Relaxed point defects in RuO2 (P42/mnm)

Each is one defect in a periodic cell, named by the atoms that it adds and removes. Nearby atoms may have rearranged, and its site needn't be the most stable one. Unless it was free, the lattice is the bulk crystal's, which may come from another functional.

One O vacancy (O47Ru24, net moment 0.8 μB), relaxed in r2SCAN:
71
Lattice="0 0 -9.3316 8.9939 0 -3.1105 -4.497 -8.9939 0" pbc="T T T"
O 3.645 -8.093 -10.907
Ru 2.253 -6.735 -10.89
O 5.375 -5.395 -10.906
O 3.617 -3.616 -10.887
Ru 6.747 -2.248 -10.872
O 5.384 -0.875 -10.885
Ru 0.017 -8.992 -9.33
O 1.379 -7.621 -9.333
O -1.362 -5.857 -9.331
O 3.131 -5.864 -9.333
Ru 0.014 -4.479 -9.331
Ru 4.496 -4.503 -9.334
O 1.378 -3.113 -9.332
O 5.869 -3.135 -9.337
O 3.146 -1.371 -9.331
O 7.634 -1.36 -9.335
O -0.897 -8.112 -7.795
O 3.622 -8.11 -7.777
Ru -2.229 -6.725 -7.798
Ru 2.251 -6.742 -7.776
O 0.886 -5.371 -7.78
O 5.374 -5.38 -7.777
O -0.87 -3.609 -7.777
O 3.627 -3.62 -7.776
Ru 2.264 -2.243 -7.776
Ru 6.752 -2.249 -7.776
O 0.903 -0.854 -7.796
O 5.385 -0.879 -7.776
Ru -4.486 -8.983 -6.217
Ru -0.001 -8.989 -6.224
O -3.121 -7.619 -6.228
O 1.369 -7.62 -6.223
O -1.359 -5.853 -6.212
O 3.131 -5.865 -6.219
Ru 0.005 -4.492 -6.227
Ru 4.497 -4.505 -6.217
O 1.372 -3.122 -6.218
O 5.867 -3.134 -6.216
O 3.134 -1.364 -6.222
O 7.634 -1.358 -6.217
O -0.879 -8.112 -4.666
Ru -2.25 -6.746 -4.666
Ru 2.248 -6.735 -4.664
O 0.882 -5.372 -4.665
O -0.873 -3.611 -4.665
O 3.616 -3.612 -4.666
Ru 2.249 -2.244 -4.667
Ru 6.744 -2.244 -4.681
O 0.883 -0.872 -4.666
O 5.382 -0.864 -4.668
O 3.643 -8.093 -4.645
O 5.378 -5.395 -4.647
Ru -4.486 -8.981 -3.115
Ru -0.002 -8.991 -3.109
O -3.12 -7.618 -3.104
O 1.371 -7.621 -3.107
O -1.36 -5.854 -3.121
O 3.125 -5.851 -3.111
Ru 0.005 -4.49 -3.105
Ru 4.496 -4.483 -3.113
O 1.37 -3.12 -3.114
O 5.867 -3.122 -3.111
O 3.132 -1.363 -3.11
O 7.604 -1.389 -3.11
Ru 8.941 -0.054 -3.111
O 0.881 -5.37 -1.552
O -0.873 -3.608 -1.555
Ru 2.26 -2.24 -1.555
O -0.894 -8.113 -1.537
Ru -2.225 -6.724 -1.533
O 0.901 -0.85 -1.536
